Relaxed structures: Fm-3m ZrO2(110) on P-1 In4Sn3O12(001)

4 cells of ZrO2(110) on 2 of In4Sn3O12(001), with [1-1-2] along [010]; the film is strained by +4.0% and +0.6% in the plane and −1.6% along its normal. The learned potential PET-MAD placed the film on the substrate, for up to three pairs of terminations. DFT then relaxed up to 6 Å on each side of the interface, with the rest of the substrate held and the rest of the film rigid, and the same atoms of each slab alone.

The interface (32 In, 184 O, 24 Sn and 44 Zr atoms), relaxed in r2SCAN+rVV10:
284
Lattice="-1.011 6.1835 0 -12.3552 0 0 0 0 56" pbc="T T F"
O -7.908 5.146 6.606
O -1.73 5.146 6.606
O -10.549 0.513 6.862
O -4.371 0.513 6.862
In -9.637 5.996 6.994
In -3.459 5.996 6.994
O -8.449 2.102 7.407
O -2.271 2.102 7.407
Sn -10.434 2.302 7.782
Sn -4.256 2.302 7.782
O -10.886 4.237 7.933
O -4.708 4.237 7.933
In -12.871 5.463 8.224
In -6.693 5.463 8.224
O -11.987 1.51 8.803
O -5.81 1.51 8.803
O -9.058 6.157 9.076
O -2.88 6.157 9.076
Sn -7.702 1.959 9.322
Sn -1.524 1.959 9.322
O -7.365 3.924 9.675
O -1.188 3.924 9.675
O -9.685 2.463 9.782
O -3.507 2.463 9.782
In -10.014 4.613 10.077
In -3.836 4.613 10.077
O -11.844 5.729 10.293
O -5.666 5.729 10.293
In -11.041 1.469 11.145
In -4.863 1.469 11.145
O -7.017 1.75 11.254
O -0.84 1.75 11.254
Sn -12.975 4.428 11.616
Sn -6.798 4.428 11.616
O -8.795 5.096 11.736
O -2.617 5.096 11.736
O -11.133 3.585 11.782
O -4.955 3.585 11.782
O -9.492 1.538 12.734
O -3.315 1.538 12.734
O -11.831 0.026 12.78
O -5.653 0.026 12.78
Sn -7.66 0.689 12.882
Sn -1.483 0.689 12.882
O -7.43 3.447 13.328
O -1.252 3.447 13.328
In -9.604 3.617 13.391
In -3.426 3.617 13.391
O -9.826 5.559 14.161
O -3.649 5.559 14.161
In -10.676 0.572 14.473
In -4.499 0.572 14.473
O -10.948 2.712 14.739
O -4.77 2.712 14.739
O -7.05 1.214 14.808
O -0.872 1.214 14.808
Sn -12.858 3.192 15.248
Sn -6.68 3.192 15.248
O -12.632 5.202 15.626
O -6.454 5.202 15.626
O -8.615 3.563 15.873
O -2.437 3.563 15.873
In -8.811 5.768 16.062
In -2.633 5.768 16.062
O -9.643 0.825 16.381
O -3.465 0.825 16.381
O -12.04 2.927 17.134
O -5.862 2.927 17.134
Sn -9.952 2.673 17.187
Sn -3.774 2.673 17.187
In -11.936 5.586 17.669
In -5.759 5.586 17.669
O -10.047 4.69 17.846
O -3.869 4.69 17.846
O -6.827 0.025 17.851
O -0.65 0.025 17.851
O -10.704 1.329 18.743
O -4.527 1.329 18.743
O -8.496 2.848 18.747
O -2.318 2.848 18.747
In -6.606 1.951 18.925
In -0.429 1.951 18.925
Sn -8.591 4.865 19.407
Sn -2.413 4.865 19.407
O -12.68 4.611 19.46
O -6.503 4.611 19.46
O -7.889 0.529 20.213
O -1.711 0.529 20.213
In -9.732 1.77 20.532
In -3.554 1.77 20.532
O -9.928 3.975 20.721
O -3.75 3.975 20.721
O -12.088 2.336 20.968
O -5.911 2.336 20.968
Sn -11.863 4.346 21.346
Sn -5.685 4.346 21.346
O -10.482 0.14 21.786
O -4.304 0.14 21.786
O -7.595 4.826 21.855
O -1.417 4.826 21.855
In -6.855 0.782 22.121
In -0.678 0.782 22.121
O -8.716 1.979 22.432
O -2.539 1.979 22.432
In -8.939 3.92 23.203
In -2.761 3.92 23.203
O -11.113 4.09 23.266
O -4.935 4.09 23.266
Sn -9.871 0.665 23.712
Sn -3.694 0.665 23.712
O -11.879 1.328 23.814
O -5.701 1.328 23.814
O -9.05 6 23.86
O -2.873 6 23.86
O -9.739 2.432 24.84
O -3.614 2.462 24.807
O -1.204 3.95 24.775
Sn -11.734 3.097 24.93
O -7.475 3.998 24.878
Sn -5.635 3.126 24.956
O -11.444 5.849 25.375
O -5.362 5.802 25.363
In -1.296 6.026 25.464
In -7.519 6.067 25.555
O -0.481 1.801 26.215
O -6.872 1.84 26.297
In -2.373 2.911 26.412
In -8.694 2.952 26.592
O -2.702 5.041 26.738
O -11.066 3.635 26.823
O -5.052 3.595 26.894
O -8.81 5.074 27.084
Sn -10.784 5.594 27.329
Sn -4.649 5.569 27.316
O -3.252 1.361 27.473
O -9.666 1.446 27.736
O -12.725 5.893 27.656
O -6.556 6.122 27.836
In -11.88 2.071 28.15
In -5.766 2.114 28.273
O -1.457 3.153 28.367
Sn -1.792 5.059 28.814
O -3.768 5.289 29.124
O -7.202 3.645 29.172
Sn -8.021 5.464 29.187
O -10.203 5.462 29.368
O -7.333 1.225 29.482
In -2.516 1.632 29.473
O -0.637 0.777 29.573
O -10.959 2.932 29.805
O -4.495 1.708 29.92
In -9.472 1.405 29.966
O -0.887 4.674 30.644
Zr -11.197 4.47 31.225
O -7.982 5.091 31.195
Zr -7.074 3.139 31.344
O -10.784 0.381 31.465
O -1.755 2.104 31.525
Zr -0.762 0.166 31.698
O -9.008 2.435 31.709
O -5.065 3.547 31.727
O -3.863 6.08 31.792
Zr -4.309 1.447 31.951
O -6.331 1.342 32.079
O -11.64 3.24 32.736
O -10.184 5.365 33.042
O -2.189 4.792 33.194
Zr -7.991 5.896 33.211
Zr -10.049 1.368 33.274
O -7.243 3.858 33.268
Zr -4.343 4.613 33.282
O -12.494 0.977 33.411
Zr -1.241 2.918 33.384
O -3.469 2.493 33.488
O -5.775 6.167 33.481
O -8.166 1.267 33.96
O -9.764 2.79 34.931
O -10.691 0.358 35.088
O -1.659 1.943 35.146
Zr -7.366 2.93 35.086
O -5.122 3.607 35.053
O -12.845 4.245 35.065
Zr -10.652 4.613 35.126
O -8.446 5.037 35.14
O -3.767 5.857 35.1
Zr -4.084 1.411 35.212
Zr -1.647 6.062 35.169
O -6.106 1.258 35.271
O -4.626 0.239 36.883
O -12.455 1.022 36.883
Zr -10.212 1.405 36.884
O -7.967 1.785 36.883
O -3.442 2.568 36.883
Zr -1.198 2.951 36.884
O -11.309 3.331 36.883
O -6.783 4.114 36.883
Zr -4.54 4.497 36.884
O -2.295 4.876 36.883
O -10.125 5.66 36.883
Zr -7.881 6.042 36.884
O -10.803 0.239 38.65
O -6.278 1.022 38.65
Zr -4.034 1.405 38.651
O -1.79 1.785 38.65
O -9.619 2.568 38.65
Zr -7.376 2.951 38.651
O -5.131 3.331 38.65
O -12.961 4.114 38.65
Zr -10.717 4.497 38.651
O -8.473 4.876 38.65
O -3.947 5.66 38.65
Zr -1.704 6.042 38.651
O -4.626 0.239 40.418
O -12.455 1.022 40.418
Zr -10.212 1.405 40.418
O -7.967 1.785 40.418
O -3.442 2.568 40.418
Zr -1.198 2.951 40.418
O -11.309 3.331 40.418
O -6.783 4.114 40.418
Zr -4.54 4.497 40.418
O -2.295 4.876 40.418
O -10.125 5.66 40.418
Zr -7.881 6.042 40.418
O -10.803 0.239 42.185
O -6.278 1.022 42.185
Zr -4.034 1.405 42.185
O -1.79 1.785 42.185
O -9.619 2.568 42.185
Zr -7.376 2.951 42.185
O -5.131 3.331 42.185
O -12.961 4.114 42.185
Zr -10.717 4.497 42.185
O -8.473 4.876 42.185
O -3.947 5.66 42.185
Zr -1.704 6.042 42.185
O -4.626 0.239 43.952
O -12.455 1.022 43.952
Zr -10.212 1.405 43.953
O -7.967 1.785 43.952
O -3.442 2.568 43.952
Zr -1.198 2.951 43.953
O -11.309 3.331 43.952
O -6.783 4.114 43.952
Zr -4.54 4.497 43.953
O -2.295 4.876 43.952
O -10.125 5.66 43.952
Zr -7.881 6.042 43.953
Zr -4.119 1.481 45.614
Zr -7.461 3.027 45.614
Zr -10.802 4.573 45.614
Zr -1.789 6.119 45.614
O -6.148 1.379 45.653
O -9.489 2.925 45.653
O -12.831 4.471 45.653
O -3.817 6.017 45.653
O -10.556 0.534 45.793
O -1.543 2.08 45.793
O -4.884 3.626 45.793
O -8.226 5.172 45.793
O -0.224 0.657 47.533
O -3.566 2.203 47.533
O -6.907 3.749 47.533
O -10.249 5.295 47.533
O -8.161 1.422 47.586
O -11.503 2.968 47.586
O -2.489 4.514 47.586
O -5.83 6.06 47.586
Zr -10.311 1.165 47.819
Zr -1.298 2.711 47.819
Zr -4.639 4.256 47.819
Zr -7.981 5.802 47.819
Zr -4.21 1.14 49.076
Zr -7.552 2.686 49.076
Zr -10.894 4.231 49.076
Zr -1.88 5.777 49.076
O -10.836 0.002 49.372
O -6.334 0.943 49.379
O -1.823 1.548 49.372
O -9.675 2.489 49.379
O -5.164 3.094 49.372
O -0.661 4.034 49.379
O -8.506 4.639 49.372
O -4.003 5.58 49.379

The strained slab of Fm-3m ZrO2(110) alone (88 O and 44 Zr atoms), relaxed in r2SCAN+rVV10:
132
Lattice="-1.011 6.1835 0 -12.3552 0 0 0 0 32" pbc="T T F"
O -6.342 0.885 7.052
O -1.862 1.505 7.076
O -9.684 2.431 7.052
O -5.201 3.05 7.075
O -0.67 3.977 7.052
O -8.543 4.596 7.075
O -4.011 5.522 7.051
O -11.886 6.142 7.076
Zr -4.197 1.109 7.357
Zr -7.539 2.654 7.357
Zr -10.881 4.2 7.357
Zr -1.867 5.746 7.357
Zr -10.314 1.139 8.609
Zr -1.3 2.685 8.609
Zr -4.641 4.231 8.609
Zr -7.983 5.777 8.609
O -0.222 0.678 8.882
O -8.142 1.433 8.866
O -3.563 2.224 8.883
O -11.483 2.978 8.867
O -6.904 3.77 8.882
O -2.469 4.524 8.867
O -10.247 5.316 8.882
O -5.81 6.07 8.866
O -10.578 0.518 10.635
O -1.564 2.063 10.635
O -4.906 3.609 10.635
O -8.247 5.155 10.635
O -6.14 1.357 10.778
Zr -4.102 1.459 10.801
O -9.482 2.903 10.778
Zr -7.443 3.005 10.801
O -12.823 4.449 10.779
Zr -10.785 4.551 10.801
O -3.81 5.995 10.778
Zr -1.771 6.097 10.801
O -4.625 0.226 12.471
O -12.454 1.009 12.471
Zr -10.211 1.392 12.472
O -7.966 1.772 12.471
O -3.44 2.555 12.471
Zr -1.197 2.938 12.472
O -11.308 3.318 12.471
O -6.782 4.101 12.471
Zr -4.539 4.484 12.472
O -2.294 4.864 12.471
O -10.123 5.647 12.471
Zr -7.88 6.029 12.472
O -10.802 0.226 14.238
O -6.276 1.009 14.238
Zr -4.033 1.392 14.239
O -1.789 1.772 14.238
O -9.618 2.555 14.238
Zr -7.375 2.938 14.239
O -5.13 3.318 14.238
O -12.96 4.101 14.238
Zr -10.716 4.484 14.239
O -8.472 4.864 14.238
O -3.946 5.647 14.238
Zr -1.703 6.029 14.239
O -4.625 0.226 16.006
O -12.454 1.009 16.006
Zr -10.211 1.392 16.006
O -7.966 1.772 16.006
O -3.44 2.555 16.006
Zr -1.197 2.938 16.006
O -11.308 3.318 16.006
O -6.782 4.101 16.006
Zr -4.539 4.484 16.006
O -2.294 4.864 16.006
O -10.123 5.647 16.006
Zr -7.88 6.029 16.006
O -10.802 0.226 17.773
O -6.276 1.009 17.773
Zr -4.033 1.392 17.773
O -1.789 1.772 17.773
O -9.618 2.555 17.773
Zr -7.375 2.938 17.773
O -5.13 3.318 17.773
O -12.96 4.101 17.773
Zr -10.716 4.484 17.773
O -8.472 4.864 17.773
O -3.946 5.647 17.773
Zr -1.703 6.029 17.773
O -4.625 0.226 19.54
O -12.454 1.009 19.54
Zr -10.211 1.392 19.541
O -7.966 1.772 19.54
O -3.44 2.555 19.54
Zr -1.197 2.938 19.541
O -11.308 3.318 19.54
O -6.782 4.101 19.54
Zr -4.539 4.484 19.541
O -2.294 4.864 19.54
O -10.123 5.647 19.54
Zr -7.88 6.029 19.541
O -6.146 1.367 21.241
Zr -4.118 1.468 21.202
O -9.488 2.913 21.241
Zr -7.46 3.014 21.202
O -12.829 4.458 21.241
Zr -10.801 4.56 21.202
O -3.816 6.004 21.241
Zr -1.788 6.106 21.202
O -10.555 0.521 21.381
O -1.542 2.067 21.381
O -4.883 3.613 21.381
O -8.225 5.159 21.381
O -0.223 0.644 23.121
O -3.564 2.19 23.121
O -6.906 3.736 23.121
O -10.248 5.282 23.121
O -8.16 1.409 23.174
O -11.501 2.955 23.174
O -2.488 4.501 23.174
O -5.829 6.047 23.174
Zr -10.31 1.152 23.407
Zr -1.296 2.698 23.407
Zr -4.638 4.244 23.407
Zr -7.979 5.79 23.407
Zr -4.209 1.127 24.664
Zr -7.551 2.673 24.664
Zr -10.892 4.219 24.664
Zr -1.879 5.764 24.664
O -6.332 0.93 24.967
O -1.821 1.535 24.96
O -9.674 2.476 24.967
O -5.163 3.081 24.96
O -0.66 4.022 24.967
O -8.505 4.627 24.96
O -4.002 5.567 24.967
O -11.846 6.173 24.96

The interface (32 In, 184 O, 24 Sn and 44 Zr atoms), relaxed in r2SCAN+rVV10:
284
Lattice="-1.011 6.1835 0 -12.3552 0 0 0 0 57.6" pbc="T T F"
O -12.134 0.258 7.283
O -5.957 0.258 7.283
O -9.467 1.635 7.414
O -3.29 1.635 7.414
Sn -7.613 1.059 7.818
Sn -1.435 1.059 7.818
O -7.353 3.173 8.014
O -1.175 3.173 8.014
In -9.416 3.551 8.322
In -3.239 3.551 8.322
O -9.763 5.561 8.624
O -3.585 5.561 8.624
In -10.771 0.534 8.858
In -4.594 0.534 8.858
O -10.947 2.676 9.416
O -4.769 2.676 9.416
O -7.054 1.22 9.786
O -0.876 1.22 9.786
Sn -12.81 3.22 9.947
Sn -6.633 3.22 9.947
O -12.556 5.202 10.184
O -6.379 5.202 10.184
O -8.636 3.621 10.505
O -2.459 3.621 10.505
In -8.941 5.779 10.764
In -2.764 5.779 10.764
O -9.719 0.814 10.953
O -3.541 0.814 10.953
Sn -9.963 2.646 11.824
Sn -3.785 2.646 11.824
O -12.031 3.021 11.836
O -5.853 3.021 11.836
In -11.96 5.579 12.265
In -5.782 5.579 12.265
O -6.827 0.025 12.482
O -0.65 0.025 12.482
O -10.047 4.69 12.478
O -3.869 4.69 12.478
O -10.704 1.329 13.375
O -4.527 1.329 13.375
O -8.496 2.848 13.379
O -2.318 2.848 13.379
In -6.606 1.951 13.556
In -0.429 1.951 13.556
Sn -8.591 4.865 14.038
Sn -2.413 4.865 14.038
O -12.68 4.611 14.092
O -6.503 4.611 14.092
O -7.889 0.529 14.845
O -1.711 0.529 14.845
In -9.732 1.77 15.164
In -3.554 1.77 15.164
O -9.928 3.975 15.353
O -3.75 3.975 15.353
O -12.088 2.336 15.599
O -5.911 2.336 15.599
Sn -11.863 4.346 15.977
Sn -5.685 4.346 15.977
O -10.482 0.14 16.418
O -4.304 0.14 16.418
O -7.595 4.826 16.487
O -1.417 4.826 16.487
In -6.855 0.782 16.752
In -0.678 0.782 16.752
O -8.716 1.979 17.064
O -2.539 1.979 17.064
In -8.939 3.92 17.834
In -2.761 3.92 17.834
O -11.113 4.09 17.898
O -4.935 4.09 17.898
Sn -9.871 0.665 18.344
Sn -3.694 0.665 18.344
O -11.879 1.328 18.446
O -5.701 1.328 18.446
O -9.05 6 18.492
O -2.873 6 18.492
O -7.41 3.953 19.443
O -1.232 3.953 19.443
O -9.748 2.441 19.489
O -3.57 2.441 19.489
Sn -11.755 3.104 19.591
Sn -5.578 3.104 19.591
O -11.525 5.862 20.037
O -5.347 5.862 20.037
In -7.521 6.032 20.101
In -1.343 6.032 20.101
O -6.732 1.79 20.871
O -0.555 1.79 20.871
In -8.593 2.986 21.183
In -2.416 2.986 21.183
O -8.865 5.126 21.448
O -2.688 5.126 21.448
O -11.144 3.628 21.517
O -4.967 3.628 21.517
Sn -10.775 5.607 21.957
Sn -4.597 5.607 21.957
O -9.538 1.433 22.336
O -3.36 1.433 22.336
O -12.71 5.978 22.582
O -6.532 5.978 22.582
In -11.895 1.999 22.771
In -5.717 1.999 22.771
O -7.56 3.239 23.09
O -1.382 3.239 23.09
O -9.957 5.342 23.843
O -3.78 5.342 23.843
Sn -7.869 5.087 23.897
Sn -1.692 5.087 23.897
In -8.843 1.818 24.379
In -2.665 1.818 24.379
O -6.953 0.921 24.556
O -0.776 0.921 24.556
O -10.922 2.44 24.56
O -4.745 2.44 24.56
O -8.653 3.751 25.416
O -6.378 5.222 25.412
O -2.416 3.753 25.485
O -12.618 5.259 25.485
In -4.468 4.371 25.645
In -10.725 4.364 25.651
O -9.649 0.748 26.139
O -3.369 0.807 26.115
Sn -11.711 1.136 26.09
Sn -5.439 1.07 26.11
O -5.705 2.917 26.94
O -11.952 2.955 27.012
In -7.526 4.12 27.104
O -6.822 0.09 27.33
In -1.43 4.284 27.299
O -0.672 0.31 27.418
O -10.032 4.667 27.739
O -3.847 4.837 27.699
Sn -8.795 0.454 27.977
Sn -2.573 0.632 28.044
O -8.447 2.478 28.117
O -4.521 0.979 28.412
O -2.418 2.654 28.378
O -10.597 0.928 28.739
In -10.702 3.063 28.916
In -4.617 3.208 28.868
O -6.661 4.171 29.118
O -0.938 4.676 29.365
In -6.858 6.154 29.645
O -7.867 0.481 29.796
Sn -7.592 2.516 29.985
In -12.111 0.412 30.142
O -2.007 0.784 30.182
O -12.187 2.509 30.269
Sn -1.789 3.063 30.343
O -5.729 2.058 30.456
O -3.618 4.08 30.56
O -9.263 3.173 30.683
O -5.928 5.918 31.506
Zr -3.997 5.795 31.821
O -12.953 6.104 32.176
O -1.581 3.438 32.289
O -7.728 1.185 32.438
O -3.452 1.54 32.542
Zr -5.56 1.636 32.586
O -6.707 3.444 32.556
O -9.997 4.87 32.586
O -11.042 2.536 32.793
Zr -8.94 3.073 32.781
Zr -12.052 4.39 32.82
O -4.094 4.984 33.633
Zr -9.243 6.181 34.013
O -5.936 0.261 34.115
Zr -2.584 2.699 34.108
Zr -11.706 1.261 34.202
O -1.39 1.022 34.3
O -4.879 2.637 34.331
Zr -6.103 4.366 34.331
O -9.273 1.822 34.365
O -8.279 4.259 34.417
O -11.516 5.732 34.403
O -12.871 3.485 34.462
O -2.605 3.878 35.87
O -7.745 0.72 36.017
Zr -5.432 1.285 36.045
O -3.321 1.467 35.984
O -11.213 2.251 35.992
O -6.678 3.096 36.028
O -5.495 5.429 36.032
Zr -3.099 5.944 36.043
Zr -8.807 2.865 36.12
Zr -12.042 4.414 36.131
O -10.042 4.537 36.224
O -1.042 6.051 36.158
O -6.078 0.202 37.812
O -1.552 0.985 37.812
Zr -11.664 1.367 37.813
O -9.419 1.748 37.812
O -4.894 2.531 37.812
Zr -2.651 2.913 37.813
O -12.761 3.293 37.812
O -8.235 4.077 37.812
Zr -5.992 4.459 37.813
O -3.747 4.839 37.812
O -11.577 5.622 37.812
Zr -9.334 6.005 37.813
O -12.256 0.202 39.579
O -7.73 0.985 39.58
Zr -5.487 1.367 39.58
O -3.242 1.748 39.579
O -11.071 2.531 39.58
Zr -8.828 2.913 39.58
O -6.583 3.293 39.579
O -2.058 4.077 39.58
Zr -12.17 4.459 39.58
O -9.925 4.839 39.579
O -5.399 5.622 39.58
Zr -3.156 6.005 39.58
O -6.078 0.202 41.346
O -1.552 0.985 41.347
Zr -11.664 1.367 41.347
O -9.419 1.748 41.346
O -4.894 2.531 41.347
Zr -2.651 2.913 41.347
O -12.761 3.293 41.346
O -8.235 4.077 41.347
Zr -5.992 4.459 41.347
O -3.747 4.839 41.346
O -11.577 5.622 41.347
Zr -9.334 6.005 41.347
O -12.256 0.202 43.114
O -7.73 0.985 43.114
Zr -5.487 1.367 43.114
O -3.242 1.748 43.114
O -11.071 2.531 43.114
Zr -8.828 2.913 43.114
O -6.583 3.293 43.114
O -2.058 4.077 43.114
Zr -12.17 4.459 43.114
O -9.925 4.839 43.114
O -5.399 5.622 43.114
Zr -3.156 6.005 43.114
O -6.078 0.202 44.881
O -1.552 0.985 44.881
Zr -11.664 1.367 44.882
O -9.419 1.748 44.881
O -4.894 2.531 44.881
Zr -2.651 2.913 44.882
O -12.761 3.293 44.881
O -8.235 4.077 44.881
Zr -5.992 4.459 44.882
O -3.747 4.839 44.881
O -11.577 5.622 44.881
Zr -9.334 6.005 44.882
Zr -5.572 1.444 46.543
Zr -8.913 2.99 46.543
Zr -12.255 4.536 46.543
Zr -3.241 6.082 46.543
O -7.6 1.342 46.582
O -10.941 2.888 46.582
O -1.928 4.434 46.582
O -5.269 5.98 46.582
O -12.008 0.497 46.722
O -2.995 2.043 46.722
O -6.336 3.588 46.722
O -9.678 5.134 46.722
O -1.676 0.62 48.462
O -9.613 1.385 48.515
O -5.018 2.166 48.462
O -0.6 2.931 48.515
O -8.359 3.712 48.462
O -3.941 4.476 48.515
O -11.701 5.258 48.462
O -7.283 6.022 48.515
Zr -11.763 1.127 48.748
Zr -2.75 2.673 48.748
Zr -6.091 4.219 48.748
Zr -9.433 5.765 48.748
Zr -5.663 1.102 50.005
Zr -9.004 2.648 50.005
Zr -12.346 4.194 50.005
Zr -3.332 5.74 50.005
O -7.786 0.905 50.308
O -3.275 1.51 50.301
O -11.127 2.451 50.308
O -6.616 3.056 50.301
O -2.114 3.997 50.308
O -9.958 4.602 50.301
O -5.455 5.543 50.308
O -13.3 6.148 50.301

The interface (32 In, 184 O, 24 Sn and 44 Zr atoms), relaxed in r2SCAN+rVV10:
284
Lattice="-1.011 6.1835 0 -12.3552 0 0 0 0 57.6" pbc="T T F"
O -8.247 0.141 7.084
O -2.07 0.141 7.084
Sn -8.162 1.909 7.829
Sn -1.984 1.909 7.829
O -10.046 2.599 7.858
O -3.868 2.599 7.858
O -7.559 3.777 7.979
O -1.381 3.777 7.979
In -9.957 4.721 8.261
In -3.779 4.721 8.261
O -11.799 5.727 8.639
O -5.621 5.727 8.639
In -11.055 1.475 9.423
In -4.878 1.475 9.423
O -7.025 1.602 9.464
O -0.847 1.602 9.464
Sn -12.955 4.452 9.821
Sn -6.777 4.452 9.821
O -8.795 5.099 9.989
O -2.618 5.099 9.989
O -11.161 3.542 10.084
O -4.983 3.542 10.084
O -9.461 1.539 10.941
O -3.283 1.539 10.941
O -11.831 0.039 11.05
O -5.654 0.039 11.05
Sn -7.656 0.647 11.176
Sn -1.478 0.647 11.176
O -7.441 3.483 11.575
O -1.264 3.483 11.575
In -9.606 3.615 11.63
In -3.429 3.615 11.63
O -9.839 5.556 12.424
O -3.661 5.556 12.424
In -10.676 0.572 12.729
In -4.499 0.572 12.729
O -10.948 2.712 12.994
O -4.77 2.712 12.994
O -7.05 1.214 13.063
O -0.872 1.214 13.063
Sn -12.858 3.192 13.504
Sn -6.68 3.192 13.504
O -12.632 5.202 13.882
O -6.454 5.202 13.882
O -8.615 3.563 14.128
O -2.437 3.563 14.128
In -8.811 5.768 14.317
In -2.633 5.768 14.317
O -9.643 0.825 14.637
O -3.465 0.825 14.637
Sn -9.952 2.673 15.443
Sn -3.774 2.673 15.443
O -12.04 2.927 15.389
O -5.862 2.927 15.389
In -11.936 5.586 15.925
In -5.759 5.586 15.925
O -6.827 0.025 16.106
O -0.65 0.025 16.106
O -10.047 4.69 16.102
O -3.869 4.69 16.102
O -10.704 1.329 16.999
O -4.527 1.329 16.999
O -8.496 2.848 17.003
O -2.318 2.848 17.003
In -6.606 1.951 17.18
In -0.429 1.951 17.18
O -12.68 4.611 17.716
O -6.503 4.611 17.716
Sn -8.591 4.865 17.663
Sn -2.413 4.865 17.663
O -7.889 0.529 18.469
O -1.711 0.529 18.469
In -9.732 1.77 18.788
In -3.554 1.77 18.788
O -9.928 3.975 18.977
O -3.75 3.975 18.977
O -12.088 2.336 19.223
O -5.911 2.336 19.223
Sn -11.863 4.346 19.602
Sn -5.685 4.346 19.602
O -10.482 0.14 20.042
O -4.304 0.14 20.042
O -7.595 4.826 20.111
O -1.417 4.826 20.111
In -6.855 0.782 20.376
In -0.678 0.782 20.376
O -8.716 1.979 20.688
O -2.539 1.979 20.688
In -8.939 3.92 21.459
In -2.761 3.92 21.459
O -11.113 4.09 21.522
O -4.935 4.09 21.522
Sn -9.871 0.665 21.968
Sn -3.694 0.665 21.968
O -11.879 1.328 22.07
O -5.701 1.328 22.07
O -9.05 6 22.116
O -2.873 6 22.116
O -9.748 2.441 23.113
O -3.57 2.441 23.113
O -7.41 3.953 23.068
O -1.232 3.953 23.068
Sn -11.755 3.104 23.216
Sn -5.578 3.104 23.216
O -11.525 5.862 23.661
O -5.347 5.862 23.661
In -7.521 6.032 23.725
In -1.343 6.032 23.725
O -6.732 1.79 24.495
O -0.555 1.79 24.495
In -8.593 2.986 24.807
In -2.416 2.986 24.807
O -11.144 3.628 25.142
O -4.967 3.628 25.142
O -8.865 5.126 25.072
O -2.688 5.126 25.072
Sn -10.777 5.624 25.559
Sn -4.616 5.606 25.577
O -3.304 1.405 25.912
O -9.554 1.438 25.982
O -6.539 5.99 26.124
O -12.75 6.007 26.192
In -11.818 2.011 26.372
In -5.763 1.998 26.419
O -1.415 3.189 26.736
O -7.566 3.254 26.714
O -9.931 5.241 27.35
Sn -7.871 5.11 27.442
Sn -1.758 5.073 27.436
O -3.811 5.394 27.538
In -2.628 1.779 27.94
O -7.007 0.966 28.043
In -8.882 1.781 28.139
O -4.632 2.169 28.192
O -10.942 2.346 28.221
O -0.822 0.827 28.397
O -12.622 4.86 28.8
O -6.471 5.37 28.942
O -8.646 3.797 29.138
In -10.631 4.394 29.132
O -2.638 3.639 29.183
In -4.538 4.569 29.534
O -9.683 0.358 29.67
Sn -5.578 1.226 29.735
Sn -11.59 0.862 29.78
O -5.856 3.143 30.379
In -1.042 3.736 30.488
O -3.878 0.328 30.596
O -11.479 2.764 30.708
In -7.478 4.576 30.782
O -7.095 0.575 30.886
O -1.242 5.834 31.038
O -8.631 3.357 31.994
O -1.347 3.094 32.391
Zr -7.512 1.697 32.615
O -3.878 4.445 32.559
O -6.723 5.206 32.614
O -5.323 1.75 32.719
Zr -3.898 0.127 32.807
O -9.649 1.298 32.786
Zr -10.583 3.185 32.754
O -11.752 4.906 32.776
O -1.829 0.581 32.978
Zr -1.734 5.068 33.001
Zr -4.659 3.178 34.081
O -7.771 0.454 34.217
O -11.543 2.364 34.313
O -6.907 2.943 34.282
Zr -11.029 6.131 34.258
O -3.52 1.462 34.446
Zr -1.252 1.98 34.364
O -9.797 4.322 34.353
O -2.326 3.785 34.642
Zr -7.55 4.997 34.554
O -13.241 6.054 34.557
O -5.386 5.178 34.659
O -9.393 1.691 36.102
O -6.067 0.159 36.181
O -1.622 0.971 36.155
O -5.026 2.595 36.152
Zr -10.652 3.401 36.244
O -11.404 5.454 36.2
Zr -3.831 0.345 36.285
Zr -7.249 1.965 36.267
O -12.741 3.253 36.34
O -8.149 3.966 36.263
Zr -1.63 4.99 36.309
O -3.643 4.924 36.546
Zr -10.078 0.326 38.006
O -7.833 0.706 38.005
O -3.308 1.489 38.005
Zr -1.064 1.872 38.006
O -11.175 2.252 38.005
O -6.649 3.035 38.005
Zr -4.406 3.418 38.006
O -2.161 3.798 38.005
O -9.991 4.581 38.005
Zr -7.747 4.963 38.006
O -5.503 5.343 38.005
O -13.332 6.127 38.005
Zr -3.9 0.326 39.773
O -1.656 0.706 39.773
O -9.485 1.489 39.773
Zr -7.242 1.872 39.773
O -4.997 2.252 39.773
O -12.827 3.035 39.773
Zr -10.583 3.418 39.773
O -8.339 3.798 39.773
O -3.813 4.581 39.773
Zr -1.57 4.963 39.773
O -11.68 5.343 39.773
O -7.154 6.127 39.773
Zr -10.078 0.326 41.541
O -7.833 0.706 41.54
O -3.308 1.489 41.54
Zr -1.064 1.872 41.541
O -11.175 2.252 41.54
O -6.649 3.035 41.54
Zr -4.406 3.418 41.541
O -2.161 3.798 41.54
O -9.991 4.581 41.54
Zr -7.747 4.963 41.541
O -5.503 5.343 41.54
O -13.332 6.127 41.54
Zr -3.9 0.326 43.308
O -1.656 0.706 43.307
O -9.485 1.489 43.307
Zr -7.242 1.872 43.308
O -4.997 2.252 43.307
O -12.827 3.035 43.307
Zr -10.583 3.418 43.308
O -8.339 3.798 43.307
O -3.813 4.581 43.307
Zr -1.57 4.963 43.308
O -11.68 5.343 43.307
O -7.154 6.127 43.307
Zr -10.078 0.326 45.075
O -7.833 0.706 45.074
O -3.308 1.489 45.074
Zr -1.064 1.872 45.075
O -11.175 2.252 45.074
O -6.649 3.035 45.074
Zr -4.406 3.418 45.075
O -2.161 3.798 45.074
O -9.991 4.581 45.074
Zr -7.747 4.963 45.075
O -5.503 5.343 45.074
O -13.332 6.127 45.074
Zr -3.985 0.402 46.736
Zr -7.327 1.948 46.736
Zr -10.668 3.494 46.736
Zr -1.655 5.04 46.736
O -6.013 0.301 46.775
O -9.355 1.847 46.775
O -12.697 3.392 46.775
O -3.683 4.938 46.775
O -1.409 1.001 46.915
O -4.75 2.547 46.915
O -8.092 4.093 46.915
O -11.433 5.639 46.915
O -8.027 0.343 48.708
O -3.432 1.124 48.656
O -11.369 1.889 48.708
O -6.773 2.67 48.656
O -2.355 3.435 48.708
O -10.115 4.216 48.656
O -5.697 4.981 48.708
O -1.101 5.762 48.656
Zr -10.177 0.086 48.941
Zr -1.163 1.632 48.941
Zr -4.505 3.178 48.941
Zr -7.847 4.723 48.941
Zr -4.077 0.061 50.198
Zr -7.418 1.607 50.198
Zr -10.759 3.153 50.198
Zr -1.746 4.698 50.198
O -1.689 0.469 50.495
O -9.541 1.41 50.502
O -5.03 2.015 50.495
O -0.527 2.956 50.502
O -8.372 3.561 50.495
O -3.869 4.502 50.502
O -11.713 5.106 50.495
O -7.21 6.047 50.502
